Relaxed structures from a DFT study of the 180° domain wall on (10-10) in wurtzite Al0.926Sc0.037Y0.037N

They can include metastable forms and reference structures, such as a clean host or a free molecule. Learned potentials proposed many of the starting structures, and made any amorphous part.

The alloy with the wall at one place (100 Al, 108 N, 4 Sc and 4 Y atoms), relaxed in r2SCAN+rVV10:
216
Lattice="10.0203 0 0 0 9.4385 0 0.0963 1.5658 24.5783" pbc="T T T"
N 2.649 8.523 0.901
N 7.722 8.558 0.945
Sc 9.85 8.56 0.93
N 2.751 2.29 0.968
Al 4.68 2.284 0.965
N 7.769 2.275 0.99
Al 9.696 2.296 0.986
Al 4.724 5.402 0.994
N 7.79 5.406 0.969
Al 9.702 5.384 0.991
Al 4.656 8.552 0.954
N 2.836 5.422 1.175
Al 2.2 0.691 1.814
N 5.267 0.699 1.785
Al 7.16 0.691 1.812
N 5.306 3.828 1.849
Al 7.184 3.839 1.846
N 5.277 6.99 1.832
Al 7.184 6.991 1.832
N 0.32 0.835 1.947
N 0.268 3.839 1.873
Al 2.179 3.859 1.885
N 0.322 6.848 1.94
Al 2.203 6.963 1.935
N 2.881 0.455 3.526
Al 4.744 0.641 3.599
N 7.72 0.694 3.64
N 2.853 3.993 3.617
Al 4.692 6.972 3.645
N 7.798 6.969 3.65
Al 9.611 0.716 3.683
Al 4.725 3.875 3.66
N 7.723 3.855 3.667
Al 9.625 3.852 3.683
N 2.787 6.989 3.724
Al 9.692 6.951 3.698
N 5.356 8.531 4.431
Al 2.148 8.519 4.549
Al 7.22 8.543 4.532
Y 2.231 2.207 4.622
N 5.203 2.249 4.587
N 0.023 2.28 4.613
Al 7.174 2.266 4.575
N 0.267 5.392 4.597
Al 2.182 5.436 4.567
N 5.293 5.43 4.581
Al 7.186 5.427 4.57
N 0.228 8.572 4.558
N 7.738 2.28 6.408
Al 9.621 2.285 6.441
N 2.776 5.413 6.376
Al 4.684 5.395 6.395
N 7.805 5.41 6.373
Al 9.694 5.401 6.4
N 2.648 8.589 6.387
Sc 4.735 8.565 6.39
N 7.759 8.564 6.383
Al 9.689 8.571 6.4
Al 4.73 2.295 6.486
N 2.875 2.266 6.703
Al 2.15 6.977 7.233
N 0.227 0.712 7.293
Al 7.228 0.709 7.301
N 0.263 3.843 7.276
Al 2.204 3.877 7.318
N 5.291 3.874 7.274
Al 7.194 3.864 7.259
N 5.321 6.867 7.33
N 0.225 6.983 7.26
Al 7.233 6.963 7.274
Al 2.167 0.69 7.365
N 5.341 0.792 7.362
N 7.31 3.855 9.143
N 2.294 6.968 9.1
Al 0.337 0.699 9.197
N 2.269 0.681 9.24
Al 5.406 0.718 9.217
N 7.336 0.696 9.194
Al 0.37 3.859 9.171
N 2.285 3.901 9.165
Al 5.38 3.861 9.164
Al 0.363 6.986 9.156
Al 5.405 6.965 9.191
N 7.33 6.992 9.166
Al 2.878 2.329 9.979
N 4.791 2.292 10.05
Al 7.908 2.293 10.002
N 9.787 2.289 10.016
Al 2.881 5.436 10.031
Al 7.908 5.414 10.01
N 9.805 5.424 10.043
Al 2.881 8.502 9.99
N 4.802 8.556 10.041
Al 7.912 8.555 10.025
N 9.787 8.55 10.02
N 4.783 5.415 10.051
N 2.204 2.5 11.715
N 2.2 8.328 11.717
Al 0.345 2.339 11.82
Al 5.467 2.302 11.834
N 7.366 2.307 11.809
N 2.294 5.422 11.842
Al 5.397 5.414 11.841
N 7.297 5.406 11.793
Al 0.34 8.5 11.825
Al 5.47 8.547 11.843
N 7.373 8.548 11.85
Al 0.396 5.42 11.851
N 4.808 3.843 12.737
Al 2.888 3.894 12.724
Al 7.902 3.875 12.722
Al 2.89 6.941 12.726
Al 7.901 6.936 12.708
N 4.799 6.993 12.721
Y 2.817 10.136 12.727
N 5.027 10.146 12.719
N 9.902 10.142 12.75
Al 7.922 10.171 12.716
N 9.795 3.874 12.757
N 9.797 6.964 12.769
N 7.243 6.83 14.449
N 2.3 3.845 14.546
Al 5.403 3.846 14.539
N 7.305 3.874 14.504
Al 5.365 6.951 14.527
Al 5.454 10.183 14.545
N 7.34 10.277 14.508
Al 0.39 3.854 14.553
Al 0.422 6.976 14.56
N 2.338 6.989 14.559
Al 0.371 10.148 14.634
N 2.238 10.146 14.823
N 4.792 2.284 15.441
Al 7.909 2.368 15.421
Al 7.899 5.387 15.446
Sc 7.846 8.504 15.426
N 4.85 8.582 15.415
Al 2.898 2.304 15.505
N 9.816 2.306 15.485
Al 2.895 5.405 15.467
N 4.796 5.39 15.45
N 9.819 5.418 15.462
N 9.919 8.533 15.494
Al 2.911 8.55 15.516
N 7.221 2.497 17.148
Al 5.412 5.406 17.246
Al 0.468 2.298 17.273
N 2.371 2.318 17.3
Al 5.359 2.336 17.253
Al 0.386 5.406 17.268
N 2.284 5.402 17.268
N 7.327 5.425 17.274
N 7.186 8.349 17.322
N 2.39 8.541 17.327
Al 5.332 8.522 17.259
Al 0.493 8.551 17.29
N 4.737 6.947 18.061
N 9.815 3.84 18.178
Al 2.913 3.867 18.193
N 4.81 3.877 18.217
Al 7.901 3.891 18.176
Al 2.876 6.949 18.183
Al 7.943 6.928 18.219
N 9.863 6.984 18.184
N 10.055 10.144 18.174
Al 2.923 10.163 18.182
N 4.893 10.152 18.215
Y 7.84 10.171 18.253
Al 0.394 3.834 19.98
N 2.295 3.816 19.962
Al 5.409 3.813 20.034
N 7.329 3.818 20.016
Al 0.402 6.972 20.004
N 2.357 6.971 20.038
Sc 5.341 6.98 20.023
N 7.428 6.967 20.049
Al 0.471 10.152 20.005
N 2.363 10.181 19.978
Al 5.358 10.166 20.121
N 7.225 10.136 20.335
N 9.827 8.564 20.846
Al 2.906 2.293 20.92
N 9.833 2.279 20.893
Al 2.887 5.322 20.902
Al 7.941 5.385 20.931
N 9.832 5.394 20.896
Al 2.885 8.63 20.884
N 4.796 2.298 20.964
Al 7.916 2.287 21.019
N 4.785 5.284 21.028
Al 7.929 8.54 20.993
N 4.759 8.656 21.045
N 2.212 5.156 22.616
Al 0.347 8.624 22.648
N 2.193 8.81 22.581
Al 0.421 2.286 22.705
N 2.318 2.276 22.737
Al 0.361 5.325 22.707
Al 5.417 2.279 22.775
N 7.305 2.301 22.81
Al 5.467 5.383 22.799
N 7.383 5.391 22.761
N 7.367 8.528 22.802
Al 5.463 8.566 22.809
N 9.779 10.165 23.465
Al 2.923 3.792 23.626
Y 2.708 6.996 23.618
N 9.964 6.984 23.625
Al 7.896 10.146 23.63
Al 2.914 10.175 23.575
N 4.85 3.835 23.664
Al 7.927 3.83 23.68
N 9.835 3.806 23.654
N 4.993 6.97 23.686
Al 7.939 6.966 23.66
N 4.841 10.137 23.651

The alloy with the wall at one place (100 Al, 108 N, 4 Sc and 4 Y atoms), relaxed in r2SCAN+rVV10:
216
Lattice="10.0203 0 0 0 9.4385 0 0.0963 1.5658 24.5783" pbc="T T T"
N 2.663 8.521 0.904
N 7.737 8.557 0.948
Sc 9.865 8.558 0.933
N 2.767 2.288 0.973
Al 4.694 2.283 0.967
N 7.784 2.274 0.992
Al 9.71 2.295 0.989
Al 4.739 5.401 0.995
N 7.805 5.405 0.971
Al 9.717 5.383 0.994
Al 4.67 8.551 0.956
N 2.851 5.422 1.177
Al 2.216 0.688 1.818
N 5.284 0.698 1.786
Al 7.177 0.69 1.814
N 5.322 3.827 1.85
Al 7.2 3.838 1.848
N 5.293 6.989 1.833
Al 7.2 6.99 1.835
N 0.284 3.838 1.876
Al 2.196 3.859 1.888
N 0.338 6.847 1.943
Al 2.219 6.962 1.94
N 0.336 0.834 1.95
N 2.901 0.45 3.528
Al 4.761 0.64 3.598
N 7.739 0.694 3.641
N 2.872 3.995 3.618
Al 4.708 6.97 3.645
Al 9.627 0.716 3.685
Al 4.742 3.875 3.66
N 7.741 3.855 3.668
Al 9.642 3.853 3.685
Al 9.709 6.95 3.7
N 2.805 6.988 3.727
N 7.816 6.968 3.651
N 5.377 8.53 4.429
Al 7.242 8.541 4.536
Y 2.252 2.206 4.621
N 5.222 2.248 4.587
N 0.042 2.28 4.615
Al 7.196 2.266 4.579
N 0.286 5.392 4.603
Al 2.204 5.437 4.577
N 5.313 5.429 4.582
Al 7.208 5.426 4.577
Al 2.169 8.517 4.56
N 0.246 8.57 4.562
N 7.75 2.281 6.409
Al 9.641 2.286 6.435
N 2.788 5.412 6.382
Al 4.708 5.393 6.388
N 7.822 5.41 6.377
Al 9.719 5.403 6.402
N 2.663 8.59 6.395
Sc 4.761 8.565 6.381
N 7.772 8.564 6.384
Al 9.714 8.569 6.396
Al 4.756 2.295 6.477
N 2.886 2.267 6.694
N 0.26 0.712 7.315
Al 7.237 0.711 7.324
N 0.29 3.841 7.311
N 5.321 3.874 7.302
Al 7.209 3.865 7.294
N 0.261 6.986 7.296
Al 2.167 6.977 7.274
Al 7.243 6.961 7.299
Al 2.177 0.693 7.399
N 5.367 0.793 7.391
Al 2.207 3.875 7.35
N 5.355 6.864 7.351
N 2.797 6.969 9.047
Al 4.716 0.719 9.145
N 7.834 0.7 9.122
Al 9.731 0.702 9.139
N 2.804 3.906 9.11
Al 4.71 3.866 9.097
N 7.82 3.857 9.089
Al 9.727 3.855 9.123
Al 4.713 6.96 9.108
N 7.824 6.988 9.104
Al 9.723 6.989 9.118
N 2.792 0.68 9.193
N 0.297 2.28 10.027
Al 2.21 2.339 9.971
N 5.331 2.3 9.98
Al 7.226 2.287 9.968
N 0.304 5.426 10.013
Al 2.211 5.437 10.012
N 5.304 5.412 10.022
Al 7.213 5.417 9.982
Al 2.2 8.496 9.974
N 0.286 8.559 10.032
N 5.335 8.553 9.959
Al 7.231 8.56 9.982
N 2.897 2.532 11.679
N 2.896 8.302 11.672
Al 4.752 8.478 11.747
N 7.785 2.291 11.777
Al 9.689 2.269 11.845
Al 4.754 2.373 11.761
N 2.799 5.419 11.819
Al 4.693 5.409 11.818
N 7.835 5.415 11.764
Al 9.721 5.425 11.822
N 7.771 8.563 11.817
Al 9.687 8.568 11.859
Al 7.207 6.945 12.637
N 5.153 10.142 12.644
Al 7.18 10.173 12.639
N 0.264 3.848 12.7
Al 2.196 3.9 12.678
N 5.334 3.874 12.689
Al 7.244 3.873 12.661
Al 2.218 6.938 12.684
N 0.283 6.991 12.713
N 5.303 6.963 12.665
Y 2.451 10.136 12.704
N 0.162 10.14 12.771
N 7.349 3.88 14.533
N 7.283 6.837 14.488
N 7.236 10.292 14.498
Al 0.37 3.843 14.595
N 2.294 3.843 14.582
Al 5.422 3.851 14.57
Al 5.372 6.948 14.551
Al 0.417 6.981 14.607
N 2.346 6.988 14.589
Al 5.348 10.184 14.566
Al 0.378 10.146 14.663
N 2.272 10.144 14.867
N 4.776 2.304 15.45
Al 7.896 2.352 15.405
Sc 7.841 8.538 15.395
N 4.833 8.569 15.418
Al 2.896 2.316 15.519
N 9.8 2.288 15.5
Al 2.904 5.402 15.462
N 4.8 5.391 15.451
Al 7.923 5.392 15.452
N 9.825 5.416 15.474
Al 2.914 8.538 15.528
N 9.912 8.541 15.51
N 7.223 2.488 17.146
Al 0.469 2.293 17.288
N 2.369 2.32 17.315
Al 5.364 2.335 17.261
Al 0.399 5.403 17.281
N 2.294 5.4 17.274
Al 5.421 5.404 17.253
N 7.333 5.421 17.279
N 7.194 8.349 17.304
Al 0.495 8.549 17.305
N 2.389 8.534 17.341
Al 5.34 8.519 17.261
N 4.745 6.946 18.063
N 9.82 3.837 18.184
Al 2.918 3.867 18.201
N 4.816 3.875 18.221
Al 7.905 3.885 18.175
Al 2.883 6.945 18.19
Al 7.947 6.928 18.213
N 9.868 6.981 18.19
N 4.897 10.148 18.214
N 10.057 10.141 18.186
Al 2.924 10.16 18.186
Y 7.843 10.165 18.254
Al 0.401 3.832 19.986
N 2.302 3.815 19.97
Al 5.418 3.812 20.038
N 7.337 3.815 20.018
Al 0.41 6.97 20.01
N 2.365 6.968 20.045
Sc 5.35 6.978 20.026
N 7.436 6.968 20.047
Al 0.478 10.15 20.013
N 2.371 10.179 19.984
Al 5.364 10.164 20.123
N 7.232 10.134 20.337
Al 2.914 2.292 20.924
N 9.841 2.278 20.899
Al 2.897 5.321 20.908
Al 7.949 5.385 20.931
N 9.84 5.393 20.901
Al 2.894 8.628 20.888
N 9.836 8.562 20.852
N 4.805 2.296 20.967
Al 7.924 2.285 21.021
N 4.795 5.283 21.032
Al 7.938 8.539 20.995
N 4.768 8.654 21.048
N 2.222 5.155 22.622
N 2.203 8.809 22.586
Al 0.432 2.285 22.709
N 2.329 2.275 22.742
Al 0.372 5.324 22.71
Al 0.359 8.622 22.653
Al 5.428 2.278 22.777
N 7.316 2.3 22.813
Al 5.479 5.381 22.802
N 7.395 5.39 22.762
N 7.379 8.527 22.804
Al 5.475 8.564 22.811
N 9.791 10.164 23.469
Al 2.935 3.79 23.631
Y 2.721 6.995 23.621
N 9.976 6.983 23.628
Al 7.908 10.145 23.633
Al 2.926 10.174 23.579
N 4.862 3.834 23.666
Al 7.939 3.829 23.682
N 9.847 3.805 23.657
N 5.006 6.969 23.688
Al 7.951 6.964 23.662
N 4.853 10.136 23.653

The alloy with the wall at one place (100 Al, 108 N, 4 Sc and 4 Y atoms), relaxed in r2SCAN+rVV10:
216
Lattice="10.0203 0 0 0 9.4385 0 0.0963 1.5658 24.5783" pbc="T T T"
N 2.661 8.521 0.902
N 7.735 8.557 0.949
Sc 9.864 8.558 0.931
N 2.764 2.288 0.97
Al 4.691 2.283 0.967
N 7.783 2.274 0.995
Al 9.71 2.295 0.989
Al 4.736 5.4 0.995
N 7.804 5.404 0.973
Al 9.715 5.383 0.993
Al 4.668 8.55 0.955
N 2.849 5.421 1.174
Al 2.214 0.688 1.817
N 5.281 0.698 1.785
Al 7.175 0.69 1.815
Al 7.198 3.838 1.849
N 5.291 6.989 1.833
Al 7.198 6.989 1.835
N 0.334 0.833 1.948
N 0.283 3.838 1.875
N 5.32 3.826 1.85
Al 2.194 3.859 1.888
N 0.337 6.846 1.942
Al 2.218 6.961 1.939
N 2.899 0.45 3.527
Al 4.76 0.639 3.599
N 7.737 0.693 3.641
N 2.871 3.995 3.618
Al 4.707 6.97 3.646
Al 9.626 0.715 3.683
Al 4.741 3.874 3.661
N 7.74 3.854 3.668
Al 9.641 3.853 3.683
Al 9.708 6.949 3.698
N 2.804 6.987 3.726
N 7.815 6.967 3.651
N 5.375 8.529 4.43
Al 7.241 8.541 4.536
Y 2.251 2.206 4.622
N 5.221 2.247 4.589
N 0.041 2.279 4.612
Al 7.194 2.265 4.58
N 0.286 5.391 4.599
Al 2.205 5.436 4.577
N 5.312 5.428 4.584
Al 7.207 5.426 4.578
Al 2.17 8.516 4.56
N 0.246 8.57 4.559
N 7.749 2.279 6.408
Al 9.64 2.285 6.431
N 2.789 5.411 6.384
Al 4.709 5.393 6.393
N 7.822 5.409 6.376
Al 9.719 5.402 6.397
N 2.665 8.589 6.394
Sc 4.762 8.565 6.384
N 7.771 8.563 6.384
Al 9.714 8.569 6.392
Al 4.756 2.294 6.482
N 2.886 2.265 6.695
N 0.26 0.712 7.309
Al 7.238 0.71 7.328
N 0.293 3.841 7.303
N 5.321 3.873 7.308
Al 7.209 3.864 7.293
N 0.264 6.985 7.289
Al 2.17 6.977 7.275
Al 7.244 6.96 7.3
Al 2.177 0.692 7.399
N 5.367 0.791 7.398
Al 2.21 3.873 7.352
N 5.355 6.865 7.357
N 7.834 0.698 9.126
Al 9.731 0.701 9.131
N 2.808 3.904 9.114
Al 4.713 3.863 9.108
N 7.82 3.854 9.085
Al 9.726 3.855 9.108
N 2.801 6.968 9.05
Al 4.717 6.962 9.117
N 7.826 6.989 9.103
Al 9.725 6.987 9.106
N 2.791 0.679 9.19
Al 4.714 0.716 9.152
N 0.302 2.284 10.011
Al 2.222 2.337 9.974
N 5.322 2.296 9.994
Al 7.215 2.287 9.972
N 0.308 5.423 10.001
Al 2.217 5.436 10.014
N 5.311 5.413 10.029
Al 7.22 5.415 9.984
Al 2.216 8.495 9.981
N 0.296 8.556 10.016
N 5.329 8.553 9.977
Al 7.222 8.558 9.988
N 2.9 2.503 11.695
N 2.913 8.325 11.691
Al 4.766 2.344 11.79
N 7.76 2.305 11.774
Al 9.66 2.295 11.801
N 2.808 5.421 11.815
Al 4.714 5.415 11.823
N 7.833 5.406 11.761
Al 9.733 5.419 11.802
Al 4.777 8.498 11.786
N 7.752 8.549 11.816
Al 9.658 8.549 11.812
N 0.293 3.844 12.709
Al 2.206 3.896 12.693
N 5.339 3.874 12.726
Al 7.231 3.874 12.692
Al 2.22 6.941 12.698
Al 7.224 6.934 12.675
N 0.314 6.996 12.695
N 5.332 6.96 12.733
N 0.08 10.142 12.703
Y 2.285 10.132 12.693
N 5.229 10.142 12.704
Al 7.205 10.173 12.685
N 7.896 6.818 14.415
Al 9.734 3.842 14.531
N 2.81 3.855 14.508
Al 4.707 3.861 14.509
N 7.842 3.865 14.484
Al 9.765 6.948 14.505
N 2.792 6.987 14.53
Al 4.707 6.974 14.535
Al 9.687 10.193 14.543
N 7.804 10.298 14.478
Al 4.735 10.138 14.582
N 2.876 10.132 14.786
Al 7.172 2.37 15.348
N 0.337 2.288 15.414
N 5.256 2.301 15.383
N 0.31 5.403 15.406
Al 2.224 5.407 15.408
N 5.314 5.403 15.397
Al 7.248 5.381 15.395
N 5.246 8.546 15.399
Sc 7.346 8.511 15.378
N 0.228 8.566 15.418
Al 2.273 2.304 15.45
Al 2.242 8.541 15.465
N 7.23 2.512 17.187
Al 0.468 2.296 17.311
N 2.387 2.311 17.316
Al 5.344 2.341 17.28
Al 0.386 5.403 17.298
N 2.298 5.399 17.302
Al 5.405 5.41 17.283
N 7.337 5.431 17.309
N 2.335 8.541 17.336
Al 5.333 8.519 17.279
Al 0.43 8.554 17.329
N 7.216 8.355 17.375
N 4.725 6.955 18.061
N 9.817 3.839 18.182
Al 2.92 3.864 18.189
N 4.806 3.88 18.226
Al 7.913 3.899 18.178
Al 7.948 6.923 18.234
Al 2.871 6.956 18.169
N 9.852 6.977 18.191
N 4.885 10.147 18.212
Al 2.927 10.152 18.162
N 10.031 10.153 18.187
Y 7.831 10.191 18.263
Al 0.402 3.833 19.989
N 2.299 3.812 19.964
Al 5.418 3.813 20.043
N 7.336 3.816 20.025
Al 0.41 6.97 20.012
N 2.36 6.971 20.036
Sc 5.344 6.98 20.027
Al 0.473 10.151 20.015
N 2.366 10.177 19.968
N 7.429 6.961 20.066
Al 5.359 10.163 20.128
N 7.224 10.135 20.351
N 9.831 8.562 20.849
Al 2.909 2.289 20.917
N 9.838 2.278 20.898
Al 2.892 5.322 20.899
Al 7.945 5.382 20.94
N 9.838 5.392 20.9
Al 2.887 8.629 20.881
N 4.8 2.297 20.965
Al 7.92 2.286 21.027
N 4.791 5.285 21.031
Al 7.931 8.538 20.998
N 4.761 8.653 21.048
N 2.22 5.156 22.617
N 2.199 8.81 22.581
Al 0.43 2.284 22.709
N 2.326 2.274 22.737
Al 0.37 5.324 22.711
Al 0.354 8.622 22.651
Al 5.424 2.278 22.778
N 7.312 2.301 22.818
Al 5.476 5.382 22.802
N 7.391 5.389 22.769
N 7.376 8.527 22.808
Al 5.472 8.564 22.812
N 9.788 10.164 23.468
Al 2.932 3.79 23.627
Y 2.719 6.996 23.617
N 9.973 6.983 23.627
Al 7.904 10.144 23.635
Al 2.923 10.174 23.576
N 4.858 3.834 23.665
Al 7.937 3.829 23.687
N 9.845 3.805 23.657
N 5.003 6.969 23.688
Al 7.948 6.964 23.665
N 4.85 10.136 23.652
